Relaxed point defects in HgIn4As4Se (R3m)

Each is one defect in a periodic cell, named by the atoms that it adds and removes. Nearby atoms may have rearranged, and its site needn't be the most stable one. Unless it was free, the lattice is the bulk crystal's, which may come from another functional.

One interstitial Se atom (As28Hg7In28Se8, charge -2), relaxed in r2SCAN+rVV10:
71
Lattice="-8.6085 -7.4552 0 2.1521 -11.1828 0 0 -2.4851 17.6427" pbc="T T T"
Hg -4.304 -14.941 0.137
Hg -1.586 -10.911 0.102
Hg -4.467 -8.079 0.108
Hg -0.458 -7.042 0.097
As -6.508 -18.672 2.525
As -6.48 -11.133 2.516
As -2.13 -3.744 2.524
As -4.314 -14.914 2.626
As -2.135 -11.129 2.596
As -4.302 -7.504 2.601
As -0.07 -7.452 2.6
In -4.323 -12.377 3.338
In -6.506 -16.201 3.352
In -0.017 -12.46 3.427
In -6.487 -8.689 3.442
In -4.257 -5 3.368
In 0.022 -4.968 3.415
In -2.165 -8.702 3.545
As -6.474 -16.148 6.01
As -4.306 -12.425 5.996
As -4.306 -4.972 6.022
As 0.005 -4.951 6.044
As 0.003 -12.423 6.061
As -6.473 -8.683 6.076
As -2.174 -8.691 6.154
In -4.309 -17.38 6.925
In -6.452 -13.67 6.896
In -2.147 -13.671 6.898
In -4.332 -9.974 6.939
In 0.01 -9.942 6.938
In -2.138 -6.185 6.934
In 0.003 -2.491 6.945
As -4.302 -17.381 9.548
As -6.469 -13.658 9.527
As -2.142 -13.66 9.526
As -4.322 -9.97 9.558
As -0.001 -9.93 9.559
As -2.132 -6.193 9.553
As 0 -2.496 9.562
In -6.455 -18.651 10.419
In -4.3 -14.881 10.407
In -2.144 -11.192 10.443
In -4.275 -7.474 10.389
In -6.461 -11.199 10.486
In 0.013 -7.457 10.466
In -2.15 -3.724 10.459
As -6.491 -18.666 13.011
As -4.291 -14.832 12.996
As -4.252 -7.452 12.978
As -2.147 -11.166 13.072
As -6.482 -11.092 13.114
As 0.1 -7.465 13.097
As -2.174 -3.77 13.08
In 0.004 -12.466 13.869
In -4.33 -12.389 13.872
In -2.102 -8.657 13.854
In 0.017 -4.978 13.917
In -2.181 -16.153 14.049
In -6.348 -16.213 14.067
In -6.429 -8.61 14.077
Se -4.215 -17.388 15.291
Se -2.594 -8.76 16.44
Se -4.11 -12.8 16.459
Se 0.223 -12.043 16.45
Se -0.053 -5.039 16.517
Se -6.882 -16.031 16.673
Se -1.726 -15.763 16.651
Se -6.422 -9.182 16.691
Hg 2.017 -13.741 17.571
Hg -6.452 -13.598 17.564
Hg -2.201 -6.36 17.574

One interstitial Se atom (As28Hg7In28Se8, charge -1, atomic moments summing to 0.7 μB), relaxed in r2SCAN+rVV10:
71
Lattice="-8.6085 -7.4552 0 2.1521 -11.1828 0 0 -2.4851 17.6427" pbc="T T T"
Hg -4.343 -7.908 0.037
Hg -1.902 -4.008 0.014
Hg -0.276 -7.552 0.087
Hg -4.265 -15.238 0.301
As -6.451 -11.231 2.523
As -2.132 -11.228 2.542
As -6.475 -18.708 2.551
As -4.285 -7.548 2.571
As -0.023 -7.517 2.619
As -2.114 -3.795 2.561
As -4.296 -14.981 2.763
In 0.004 -12.497 3.416
In -4.291 -12.429 3.405
In -6.455 -8.761 3.401
In -4.23 -5.074 3.417
In 0.034 -5.028 3.428
In -6.492 -16.26 3.452
In -2.15 -8.784 3.476
As -4.302 -12.413 6.046
As -6.454 -8.691 6.041
As -6.476 -16.146 6.091
As 0.01 -12.421 6.051
As -2.168 -8.708 6.101
As -4.3 -4.973 6.051
As 0 -4.967 6.055
In -4.301 -17.399 6.924
In -2.136 -13.663 6.898
In -6.451 -13.648 6.931
In -2.15 -6.211 6.924
In 0.021 -2.487 6.912
In -4.32 -9.951 6.956
In -0.006 -9.952 6.954
As -2.149 -13.616 9.521
As -2.188 -6.165 9.54
As 0.012 -2.463 9.533
As -4.313 -17.359 9.552
As -6.479 -13.588 9.559
As -4.332 -9.924 9.58
As -0.008 -9.905 9.576
In -6.455 -18.633 10.411
In -4.31 -14.85 10.358
In -2.156 -11.151 10.443
In -4.313 -7.443 10.432
In -0.024 -7.401 10.38
In -2.145 -3.677 10.399
In -6.469 -11.13 10.55
As -6.512 -18.537 13.024
As -4.312 -14.757 12.956
As 0.021 -14.805 13.014
As -0.049 -7.288 12.993
As -2.181 -11.093 13.074
As -4.28 -7.341 13.051
As -6.483 -10.853 13.176
In -6.513 -16.023 13.789
In -2.128 -16.028 13.892
In -0.02 -12.352 13.879
In -4.394 -12.299 13.853
In -2.13 -8.603 13.897
In 0.049 -4.825 13.901
In -6.469 -8.235 14.229
Se -4.38 -16.843 15.589
Se -7.061 -16.077 16.383
Se -1.578 -16.14 16.462
Se -4.194 -12.716 16.453
Se 0.049 -12.41 16.49
Se -2.366 -8.849 16.492
Se 0.098 -5.07 16.5
Se -6.449 -9.055 16.718
Hg -6.372 -13.828 17.6
Hg -1.961 -13.828 17.627
Hg -0.12 -2.674 17.624

One interstitial As atom (As29Hg7In28Se7, charge +1), relaxed in r2SCAN+rVV10:
71
Lattice="-8.6085 -7.4552 0 2.1521 -11.1828 0 0 -2.4851 17.6427" pbc="T T T"
Hg -4.427 -14.742 0.05
Hg -6.684 -11.439 0.108
Hg 1.972 -11.048 0.109
Hg -0.007 -7.802 0.144
As -4.182 -6.274 0.101
Hg -1.845 -3.411 0.085
Hg -2.116 -11.584 0.174
As -4.228 -7.215 2.526
As -6.482 -18.501 2.641
As -4.297 -14.799 2.606
As -6.431 -11.063 2.601
As 0.044 -7.315 2.635
As -2.146 -3.58 2.616
As -2.159 -11.076 2.651
In -6.408 -8.541 3.31
In -2.109 -8.564 3.417
In -6.43 -16.032 3.512
In -4.3 -12.347 3.497
In 0.01 -12.319 3.529
In -4.286 -4.807 3.54
In 0.012 -4.816 3.471
As -6.435 -8.626 5.972
As -6.447 -16.071 6.137
As -4.312 -12.344 6.123
As 0.003 -12.335 6.145
As -2.169 -8.612 6.058
As -0.003 -4.901 6.1
As -4.308 -4.856 6.152
In -4.29 -17.373 6.926
In -4.308 -9.857 6.939
In 0.038 -2.408 6.924
In -6.455 -13.593 6.987
In -2.147 -13.565 7.012
In -0.009 -9.847 6.961
In -2.153 -6.147 6.96
As -4.3 -17.422 9.552
As -6.468 -13.617 9.617
As -2.161 -13.598 9.637
As -4.314 -9.89 9.578
As -0.017 -9.884 9.598
As -2.169 -6.174 9.597
As 0 -2.446 9.563
In -4.305 -14.943 10.338
In -6.471 -18.613 10.431
In -2.147 -3.694 10.432
In -6.453 -11.132 10.457
In -2.163 -11.112 10.489
In -4.293 -7.44 10.49
In -0.01 -7.415 10.463
As -4.308 -14.986 12.956
As -6.475 -18.604 13.07
As 0.004 -14.878 13.078
As -6.455 -11.125 13.1
As -2.174 -11.118 13.148
As -4.309 -7.431 13.139
As -0.019 -7.425 13.109
In -4.312 -12.51 13.729
In -6.462 -16.132 13.918
In -2.137 -16.12 13.932
In -0.002 -12.403 13.899
In 0.011 -4.944 13.912
In -6.481 -8.646 13.971
In -2.152 -8.645 14.044
Se -4.374 -13.41 16.228
Se -2.073 -16.386 16.536
Se -6.641 -16.293 16.523
Se -0.208 -12.564 16.507
Se 0.198 -4.776 16.515
Se -6.7 -8.541 16.564
Se -1.816 -8.479 16.664
Hg -4.257 -11.093 17.01

One interstitial As atom (As29Hg7In28Se7, charge +3), relaxed in r2SCAN+rVV10:
71
Lattice="-8.6085 -7.4552 0 2.1521 -11.1828 0 0 -2.4851 17.6427" pbc="T T T"
Hg -2.817 -10.85 0.14
Hg -4.325 -7.54 0.074
Hg -4.498 -14.873 0.178
Hg -6.473 -11.53 0.17
Hg 0.054 -7.351 0.186
Hg -7.942 -7.037 0.167
Hg -2.124 -4.516 0.2
As -6.429 -18.576 2.582
As -2.198 -11.156 2.574
As -4.303 -7.437 2.598
As -2.128 -3.743 2.597
As -4.275 -14.854 2.68
As -6.503 -11.154 2.658
As 0.002 -7.481 2.694
In 0.004 -12.399 3.322
In -6.409 -16.129 3.526
In -4.333 -12.375 3.514
In -6.444 -8.661 3.471
In -2.181 -8.705 3.492
In -4.279 -4.974 3.475
In 0.007 -5 3.533
As -0.005 -12.405 5.967
As -6.454 -16.139 6.129
As -4.311 -12.401 6.117
As -6.453 -8.685 6.083
As -2.168 -8.697 6.1
As -4.308 -4.964 6.087
As -0.002 -4.963 6.131
In -2.131 -13.657 6.889
In -0.001 -9.952 6.917
In -2.153 -6.222 6.934
In -0.011 -2.46 6.889
In -4.294 -17.399 6.955
In -6.444 -13.663 6.969
In -4.308 -9.932 6.978
As -2.148 -13.662 9.52
As -0.005 -2.46 9.517
As -4.312 -17.402 9.581
As -6.437 -13.662 9.591
As -4.306 -9.931 9.603
As -0.011 -9.929 9.554
As -2.148 -6.216 9.553
In -2.138 -3.729 10.318
In -6.474 -18.643 10.398
In -4.27 -14.925 10.397
In -6.475 -11.178 10.38
In -2.137 -11.205 10.389
In -4.291 -7.444 10.402
In 0.015 -7.445 10.392
As -6.479 -11.176 13.029
As -2.135 -11.202 13.044
As -4.29 -7.429 13.047
As -2.14 -3.727 12.963
As -6.49 -18.645 13.052
As -4.269 -14.924 13.055
As 0.016 -7.405 13.05
In -2.121 -8.702 13.749
In -6.443 -16.155 13.781
In -4.308 -12.43 13.785
In -6.451 -8.693 13.765
In -2.082 -16.137 13.859
In 0.001 -12.491 13.857
In -0.022 -4.929 13.885
Se -6.503 -16.252 16.433
Se -4.74 -12.382 16.402
Se -2.106 -9.075 16.376
Se -6.142 -8.424 16.383
Se -1.932 -16.052 16.533
Se -0.035 -12.673 16.536
Se -0.123 -4.785 16.557
As 0.006 -14.918 17.448

One interstitial As atom (As29Hg7In28Se7, charge -1), relaxed in r2SCAN+rVV10:
71
Lattice="-8.6085 -7.4552 0 2.1521 -11.1828 0 0 -2.4851 17.6427" pbc="T T T"
Hg -6.154 -10.928 0.112
Hg -2.406 -3.073 0.167
Hg -0.06 -0.366 0.463
As -4.324 -14.892 2.51
As -2.128 -11.167 2.524
As -4.323 -7.448 2.521
As -0.037 -7.43 2.481
As -6.471 -11.149 2.618
As -2.246 -3.728 2.618
As -6.446 -18.574 2.919
In -4.274 -12.413 3.362
In -2.156 -8.687 3.372
In -4.382 -5.006 3.446
In -0.047 -4.977 3.358
In -6.476 -16.018 3.456
In -0.034 -12.453 3.511
In -6.401 -8.69 3.519
As -4.331 -12.405 6.018
As -2.166 -8.675 6.018
As -0.032 -4.949 6.017
As -6.489 -16.103 6.093
As -0.057 -12.442 6.125
As -6.452 -8.695 6.145
As -4.364 -4.962 6.08
In -6.476 -13.625 6.931
In -4.27 -9.944 6.937
In -0.023 -9.945 6.886
In -2.18 -6.2 6.898
In -0.019 -2.492 6.938
In -4.347 -17.387 6.968
In -2.218 -13.671 6.953
As -0.019 -10 9.505
As -2.181 -6.197 9.529
As -4.337 -17.381 9.601
As -2.219 -13.654 9.58
As -6.49 -13.644 9.557
As -4.28 -9.918 9.564
As -0.032 -2.487 9.569
In -0.032 -7.525 10.297
In -6.442 -11.155 10.388
In -2.211 -3.718 10.423
In -6.468 -18.652 10.458
In -4.353 -14.901 10.472
In -2.154 -11.186 10.486
In -4.312 -7.441 10.453
As -0.005 -7.564 12.893
As -6.367 -11.111 13.007
As -2.13 -3.751 13.043
As -6.475 -18.65 13.092
As -4.319 -14.926 13.097
As -2.133 -11.196 13.118
As -4.296 -7.437 13.093
In 0.149 -5.052 13.608
In -4.294 -12.452 13.936
In -6.473 -16.175 13.966
In -2.129 -16.147 13.985
In 0.017 -12.47 14.003
In -6.453 -8.662 13.961
In -2.138 -8.7 13.955
Se 0.464 -6.028 16.031
As -1.031 -4.1 16.196
Se -2.638 -16.109 16.523
Se -4.154 -12.22 16.524
Se -6.605 -8.929 16.537
Se -2.22 -8.323 16.535
Se -6.503 -16.173 16.571
Se -0.013 -12.278 16.588
Hg -0.198 -9.742 17.531
Hg -4.603 -17.72 17.603
Hg -2.088 -13.648 17.574
Hg -4.235 -9.643 17.589

One interstitial As atom (As29Hg7In28Se7, charge -3), loosely relaxed in r2SCAN+rVV10:
71
Lattice="-8.6085 -7.4552 0 2.1521 -11.1828 0 0 -2.4851 17.6427" pbc="T T T"
Hg -4.418 -6.562 0.012
Hg 2.086 -11.149 0.086
Hg -6.142 -10.746 0.146
Hg 0.215 -7.19 0.104
Hg -2.249 -10.715 0.284
As -4.331 -14.878 2.427
As -4.303 -7.336 2.513
As -2.137 -3.676 2.491
As -6.456 -18.619 2.652
As -6.439 -11.157 2.652
As 0.037 -7.397 2.653
As -2.164 -11.146 2.765
In -6.399 -8.649 3.421
In -2.166 -8.607 3.422
In -4.313 -4.862 3.406
In -6.392 -16.111 3.454
In -4.316 -12.505 3.477
In 0.039 -12.466 3.496
In -0.042 -4.906 3.458
As -6.459 -16.214 6.102
As -4.299 -12.504 6.114
As -0.003 -12.484 6.141
As -6.443 -8.745 6.075
As -2.166 -8.715 6.079
As -4.325 -5.006 6.075
As 0.001 -5.002 6.108
In -4.293 -10.02 6.94
In -4.302 -17.467 6.982
In -2.144 -13.751 7.028
In -6.46 -13.738 6.975
In -0.012 -9.991 6.959
In -2.162 -6.247 6.968
In 0.031 -2.534 7.006
As -4.342 -17.605 9.604
As -2.16 -13.854 9.649
As -6.471 -13.834 9.593
As -4.309 -10.143 9.56
As -0.019 -10.104 9.589
As -2.177 -6.383 9.587
As 0.024 -2.65 9.638
In -4.339 -15.131 10.484
In -6.429 -11.385 10.55
In -2.152 -11.363 10.502
In -4.315 -7.679 10.45
In -0.011 -7.631 10.477
In -2.121 -3.923 10.511
In -6.502 -18.823 10.569
As -4.364 -7.817 13.047
As -4.335 -15.283 13.073
As -2.162 -11.441 13.113
As -0.024 -7.714 13.088
As -2.175 -4.094 13.109
As -6.632 -19.018 13.188
As -6.305 -11.549 13.17
In -6.489 -16.492 13.909
In -6.542 -9.056 13.934
In 0.057 -5.212 13.891
In -2.162 -8.981 13.964
In -2.178 -16.61 14.146
In -4.098 -12.869 14.243
In -0.229 -12.871 14.234
Se -2.23 -14.364 15.606
Se -6.851 -8.533 16.431
Se -6.501 -15.745 16.478
Se -1.853 -8.601 16.491
Se 0.18 -4.892 16.515
As -4.287 -6.535 16.629
Se -4.328 -11.734 16.68
Se 0.078 -12.147 16.772
Hg -4.288 -16.685 17.387
Hg -2.094 -5.645 17.464

One interstitial As atom (As29Hg7In28Se7, charge +2, atomic moments summing to 0.5 μB), loosely relaxed in r2SCAN+rVV10:
71
Lattice="-8.6085 -7.4552 0 2.1521 -11.1828 0 0 -2.4851 17.6427" pbc="T T T"
Hg -4.422 -14.828 0.132
Hg -6.517 -11.486 0.121
Hg -2.656 -10.891 0.092
Hg -4.338 -7.558 0.067
Hg -8.04 -7.106 0.121
Hg -0.009 -7.418 0.164
Hg -2.125 -4.376 0.163
As -6.412 -18.579 2.58
As -6.482 -11.172 2.634
As -2.211 -11.137 2.581
As -4.308 -7.441 2.595
As -2.133 -3.751 2.606
As -4.291 -14.866 2.655
As -0.008 -7.467 2.685
In -0.001 -12.392 3.234
In -6.422 -16.128 3.503
In -4.327 -12.394 3.506
In -6.441 -8.687 3.465
In -2.179 -8.69 3.502
In -4.298 -4.975 3.463
In 0.02 -4.991 3.519
As -0.006 -12.404 5.919
As -6.461 -16.143 6.114
As -4.304 -12.41 6.119
As -6.459 -8.691 6.085
As -2.17 -8.69 6.114
As -4.305 -4.964 6.082
As -0.001 -4.958 6.125
In -4.297 -17.397 6.945
In -2.111 -13.655 6.894
In -0.003 -9.967 6.911
In -2.15 -6.21 6.949
In -0.031 -2.454 6.895
In -6.445 -13.669 6.965
In -4.312 -9.937 6.98
As -2.133 -13.67 9.534
As -0.008 -9.934 9.55
As -0.018 -2.463 9.531
As -4.31 -17.398 9.573
As -6.44 -13.665 9.587
As -4.305 -9.933 9.607
As -2.146 -6.202 9.573
In -6.466 -18.64 10.408
In -4.27 -14.921 10.406
In -6.479 -11.177 10.387
In -2.135 -11.208 10.401
In 0.013 -7.452 10.404
In -4.291 -7.441 10.411
In -2.135 -3.728 10.412
As -6.479 -11.183 13.031
As -2.13 -11.194 13.048
As -4.302 -7.425 13.049
As -6.477 -18.639 13.052
As -4.281 -14.913 13.058
As 0.015 -7.418 13.057
As -2.143 -3.733 13.06
In -6.445 -16.156 13.828
In -4.301 -12.419 13.808
In -6.452 -8.705 13.792
In -2.134 -8.695 13.772
In -2.124 -16.144 13.916
In 0.012 -12.46 13.897
In 0.002 -4.955 13.938
Se -4.642 -12.414 16.421
Se -2.158 -8.989 16.391
Se -6.182 -8.48 16.4
Se -6.532 -16.282 16.46
Se -2.116 -16.11 16.562
Se 0.027 -12.487 16.551
Se 0.042 -4.893 16.58
As 0.012 -14.909 17.223

One interstitial Hg atom (As28Hg8In28Se7, charge +2), relaxed in r2SCAN+rVV10:
71
Lattice="-8.6085 -7.4552 0 2.1521 -11.1828 0 0 -2.4851 17.6427" pbc="T T T"
Hg -6.199 -18.389 0.003
Hg -2.484 -10.886 0.023
Hg -4.421 -7.636 0.048
Hg 0.107 -7.742 0.055
Hg -4.32 -15.067 0.159
Hg -6.451 -11.674 0.163
Hg -2.129 -4.821 0.461
As -6.429 -18.56 2.525
As -2.197 -11.109 2.535
As -6.473 -11.134 2.623
As -4.299 -7.408 2.574
As 0.003 -7.426 2.58
As -4.302 -14.852 2.664
As -2.149 -3.716 2.693
In 0 -12.314 3.295
In -2.144 -8.659 3.448
In -6.449 -8.634 3.42
In -6.457 -16.119 3.471
In -4.305 -12.362 3.471
In -4.332 -4.965 3.515
In 0.047 -4.979 3.513
As -0.009 -12.405 5.946
As -6.463 -8.685 6.044
As -6.464 -16.141 6.086
As -4.3 -12.403 6.086
As -2.156 -8.67 6.064
As -4.318 -4.965 6.122
As 0.001 -4.963 6.113
In -4.317 -17.406 6.942
In -6.44 -13.666 6.931
In -2.125 -13.646 6.902
In -4.298 -9.92 6.914
In -0.007 -9.948 6.9
In -2.147 -6.21 6.947
In -0.018 -2.457 6.878
As -2.136 -13.651 9.536
As -6.461 -13.646 9.548
As -4.289 -9.911 9.54
As -0.014 -9.929 9.536
As -0.015 -2.451 9.512
As -4.317 -17.388 9.567
As -2.144 -6.194 9.571
In -4.296 -14.894 10.349
In -6.452 -11.151 10.325
In -6.472 -18.63 10.395
In -2.147 -11.186 10.402
In 0.011 -7.455 10.395
In -4.293 -7.439 10.39
In -2.131 -3.714 10.4
As -6.489 -18.598 13.037
As 0.014 -14.867 13.049
As -4.338 -14.834 12.987
As -6.42 -11.102 12.958
As -2.138 -11.135 13.049
As -4.308 -7.387 13.031
As 0.019 -7.394 13.048
In -6.44 -16.124 13.844
In -2.193 -16.08 13.782
In -4.297 -12.368 13.843
In -6.463 -8.643 13.791
In -2.141 -8.63 13.802
In 0.08 -4.899 13.808
In 0 -12.396 13.917
Se -2.435 -15.942 16.433
Se -4.627 -12.477 16.443
Se -2.128 -9.134 16.403
Se -6.299 -8.616 16.409
Se -6.439 -16.368 16.461
Se -0.036 -12.638 16.529
Se 0.354 -4.842 16.463
Hg -2.117 -4.736 16.634

One interstitial In atom (As28Hg7In29Se7, charge +3), loosely relaxed in r2SCAN+rVV10:
71
Lattice="-8.6085 -7.4552 0 2.1521 -11.1828 0 0 -2.4851 17.6427" pbc="T T T"
Hg -0.259 -7.705 0.008
Hg -6.666 -13.638 1.496
As -6.502 -18.672 2.445
As -4.291 -14.934 2.352
As -2.147 -11.212 2.449
As -4.323 -7.455 2.433
As -2.211 -3.687 2.493
As -6.49 -11.156 2.56
As -0.11 -7.496 2.632
In -6.443 -16.254 3.401
In -4.242 -12.436 3.403
In -0.015 -12.422 3.411
In -2.337 -8.829 3.442
In -6.479 -8.564 3.404
In -4.256 -5.038 3.391
In -0.144 -4.917 3.507
As -6.409 -16.168 6.009
As -4.276 -12.454 6.012
As 0.028 -12.433 6.017
As -6.428 -8.729 6.006
As -2.124 -8.706 6.032
As -4.309 -4.969 6
As 0.019 -4.991 6.09
In -4.267 -17.437 6.892
In -6.409 -13.702 6.889
In -2.109 -13.681 6.886
In -4.265 -9.978 6.88
In 0.05 -9.959 6.873
In -2.158 -6.223 6.89
In 0.028 -2.498 6.894
As -4.257 -17.423 9.514
As -6.409 -13.692 9.511
As -2.101 -13.691 9.507
As -4.263 -9.967 9.503
As 0.047 -9.954 9.499
As -2.117 -6.233 9.515
As 0.043 -2.508 9.515
In -6.407 -18.669 10.34
In -4.244 -14.94 10.34
In -2.096 -11.212 10.337
In 0.05 -7.483 10.345
In -6.404 -11.214 10.351
In -4.252 -7.495 10.355
In -2.098 -3.759 10.365
As -6.405 -18.687 12.985
As -4.231 -14.937 12.988
As -6.4 -11.199 13
As -2.106 -11.215 12.981
As -4.228 -7.491 13
As 0.059 -7.477 12.993
As -2.089 -3.757 13.013
In -6.38 -16.205 13.712
In -2.08 -16.201 13.794
In -4.251 -12.463 13.799
In 0.045 -12.455 13.796
In -2.067 -8.751 13.801
In -6.381 -8.72 13.793
In 0.077 -5.004 13.811
Se -6.297 -16.149 16.399
Se 0.039 -12.494 16.427
Se -4.211 -12.368 16.426
Se -2.069 -8.671 16.431
Se 0.049 -4.972 16.439
Se -2.046 -16.178 16.452
Se -6.409 -8.701 16.451
In -4.166 -17.416 17.309
Hg -2.139 -13.658 17.542
Hg -8.582 -9.974 17.542
Hg -4.184 -9.893 17.524
Hg -6.349 -13.389 17.583
Hg -2.005 -6.253 17.608

One interstitial In atom (As28Hg7In29Se7, charge +1), loosely relaxed in r2SCAN+rVV10:
71
Lattice="-8.6085 -7.4552 0 2.1521 -11.1828 0 0 -2.4851 17.6427" pbc="T T T"
Hg -6.475 -11.261 0.045
Hg -6.422 -18.483 0.05
Hg -4.738 -14.621 0.093
Hg -2.09 -11.246 0.068
Hg -4.235 -8.013 0.118
Hg -0.169 -7.605 0.072
Hg -1.701 -3.362 0.119
In -4.284 -5.001 0.359
As -6.453 -18.616 2.593
As -4.367 -14.864 2.629
As -6.457 -11.176 2.583
As -2.162 -11.193 2.609
As -4.298 -7.518 2.639
As -0.03 -7.459 2.608
As -2.101 -3.673 2.636
In -4.306 -4.962 3.405
In -6.494 -16.157 3.476
In -4.317 -12.398 3.491
In 0.021 -12.38 3.484
In -6.477 -8.718 3.463
In -2.131 -8.741 3.504
In 0.034 -4.985 3.463
As -4.309 -4.963 6.044
As -6.459 -16.147 6.1
As -4.312 -12.407 6.111
As -0.006 -12.408 6.105
As -6.469 -8.699 6.088
As -2.145 -8.696 6.121
As 0.001 -4.971 6.09
In -4.296 -17.404 6.935
In -2.151 -13.669 6.94
In -2.153 -6.21 6.94
In -0.005 -2.493 6.947
In -6.452 -13.672 6.961
In -4.302 -9.929 6.962
In 0.014 -9.941 6.978
As -4.297 -17.398 9.567
As -6.45 -13.656 9.587
As -2.156 -13.658 9.569
As -4.299 -9.916 9.586
As 0.005 -9.923 9.597
As -2.166 -6.19 9.569
As -0.006 -2.478 9.574
In -6.445 -18.64 10.427
In -4.292 -14.925 10.419
In -6.445 -11.17 10.413
In -2.143 -11.179 10.424
In -0.006 -7.437 10.415
In -2.152 -3.721 10.433
In -4.293 -7.448 10.457
As -6.464 -11.164 13.045
As -0.015 -7.463 13.047
As -6.454 -18.643 13.062
As -4.283 -14.919 13.056
As -2.141 -11.178 13.061
As -4.302 -7.458 13.094
As -2.162 -3.722 13.069
In -6.444 -16.154 13.832
In -4.303 -12.425 13.81
In 0.004 -4.986 13.828
In -2.134 -16.167 13.936
In 0.01 -12.43 13.901
In -6.457 -8.7 13.926
In -2.143 -8.716 13.932
Se -6.728 -16.133 16.441
Se -4.294 -12.674 16.424
Se 0.216 -4.795 16.435
Se -2.138 -16.165 16.543
Se -0.022 -12.478 16.516
Se -6.445 -8.658 16.518
Se -2.129 -8.678 16.525

One interstitial In atom (As28Hg7In29Se7, charge +2, atomic moments summing to 0.6 μB), loosely relaxed in r2SCAN+rVV10:
71
Lattice="-8.6085 -7.4552 0 2.1521 -11.1828 0 0 -2.4851 17.6427" pbc="T T T"
In -4.283 -4.999 0.036
Hg -6.487 -18.446 0.134
Hg -4.91 -14.571 0.122
Hg -6.487 -11.235 0.075
Hg -2.008 -11.242 0.135
Hg -4.24 -8.195 0.148
Hg -0.124 -7.675 0.138
Hg -1.539 -3.307 0.149
As -4.368 -14.877 2.589
As -6.464 -11.167 2.607
As -4.298 -7.493 2.592
As -2.119 -3.671 2.593
As -6.454 -18.603 2.656
As -2.163 -11.186 2.657
As -0.03 -7.437 2.653
In -4.308 -4.958 3.316
In -6.489 -16.137 3.517
In -4.322 -12.417 3.487
In 0.014 -12.391 3.511
In -6.459 -8.703 3.479
In -2.14 -8.718 3.516
In 0.014 -4.957 3.479
As -4.311 -4.955 5.966
As -6.462 -16.133 6.127
As -4.318 -12.416 6.104
As -0.005 -12.416 6.122
As -6.462 -8.693 6.096
As -2.153 -8.69 6.126
As -0.007 -4.959 6.098
In -4.281 -17.39 6.914
In -2.157 -13.684 6.93
In -2.171 -6.196 6.92
In -6.461 -13.658 6.98
In -4.301 -9.94 6.955
In 0.01 -9.943 6.977
In 0.002 -2.486 6.963
As -4.291 -17.395 9.547
As -6.457 -13.659 9.607
As -2.159 -13.663 9.563
As -4.298 -9.927 9.58
As 0.011 -9.935 9.6
As -2.169 -6.192 9.552
As -0.007 -2.486 9.59
In -6.428 -18.646 10.423
In -4.288 -14.933 10.416
In -6.44 -11.171 10.423
In -2.142 -11.183 10.422
In -4.293 -7.453 10.427
In -0.016 -7.449 10.41
In -2.161 -3.73 10.434
As -6.431 -18.653 13.07
As -4.277 -14.928 13.059
As -6.454 -11.154 13.063
As -2.143 -11.163 13.07
As -4.296 -7.454 13.075
As -0.022 -7.467 13.053
As -2.172 -3.732 13.079
In -6.444 -16.162 13.807
In -4.297 -12.434 13.798
In 0.009 -4.986 13.804
In -2.139 -16.186 13.944
In 0.015 -12.43 13.853
In -6.42 -8.692 13.938
In -2.159 -8.7 13.942
Se -6.823 -16.084 16.417
Se -4.248 -12.789 16.411
Se 0.272 -4.705 16.411
Se -0.016 -12.469 16.489
Se -2.164 -16.208 16.582
Se -6.425 -8.657 16.567
Se -2.156 -8.673 16.575

Se in place of one Hg atom (As28Hg6In28Se8, charge +2), relaxed in r2SCAN+rVV10:
70
Lattice="-8.6085 -7.4552 0 2.1521 -11.1828 0 0 -2.4851 17.6427" pbc="T T T"
Hg -6.295 -11.18 0.046
Hg -4.134 -7.485 0.035
Hg -4.4 -14.731 0.069
Hg -2.278 -11.3 0.067
Hg 0.025 -7.288 0.068
Hg -2.371 -3.749 0.096
As -6.45 -18.652 2.305
As -4.286 -14.9 2.598
As -6.465 -11.218 2.583
As -2.199 -11.172 2.6
As -0.03 -7.464 2.596
As -4.287 -7.428 2.575
As -2.144 -3.745 2.617
In -6.45 -16.136 3.361
In -0.041 -12.433 3.36
In -6.406 -8.731 3.351
In -4.317 -12.439 3.501
In -2.169 -8.704 3.479
In -4.294 -4.973 3.483
In 0.011 -4.998 3.473
As -6.464 -16.192 6.009
As 0.035 -12.397 6.005
As -6.481 -8.678 6
As -4.309 -12.427 6.113
As -2.166 -8.697 6.104
As -4.311 -4.964 6.102
As -0.01 -4.981 6.095
In -4.309 -17.408 6.936
In -6.457 -13.714 6.913
In -2.109 -13.651 6.912
In -4.333 -9.934 6.937
In 0.003 -9.946 6.948
In 0.013 -2.489 6.913
In -2.159 -6.221 6.974
As -4.32 -17.405 9.573
As -6.457 -13.68 9.555
As -2.124 -13.66 9.556
As -4.313 -9.951 9.583
As 0.012 -9.931 9.588
As -2.173 -6.216 9.615
As 0 -2.48 9.553
In -4.281 -14.914 10.387
In -6.466 -11.201 10.42
In -2.131 -11.194 10.433
In -4.325 -7.482 10.448
In 0.006 -7.447 10.435
In -2.13 -3.728 10.442
In -6.453 -18.659 10.453
As -4.296 -14.903 13.034
As -6.465 -18.656 13.112
As -6.469 -11.181 13.087
As -2.136 -11.186 13.094
As -4.324 -7.471 13.107
As 0.004 -7.432 13.091
As -2.141 -3.716 13.102
In -6.436 -16.159 13.858
In -2.146 -16.158 13.864
In -4.3 -12.433 13.874
In -2.138 -8.702 13.887
In 0.007 -12.441 13.989
In -6.466 -8.72 13.963
In 0.008 -4.966 13.961
Se -2.214 -16.169 16.487
Se -6.48 -16.097 16.482
Se -4.27 -12.39 16.496
Se -2.109 -8.64 16.501
Se -6.416 -8.665 16.649
Se -0.041 -5.061 16.639
Se -0.058 -12.405 16.666
Se -8.587 -9.964 17.418
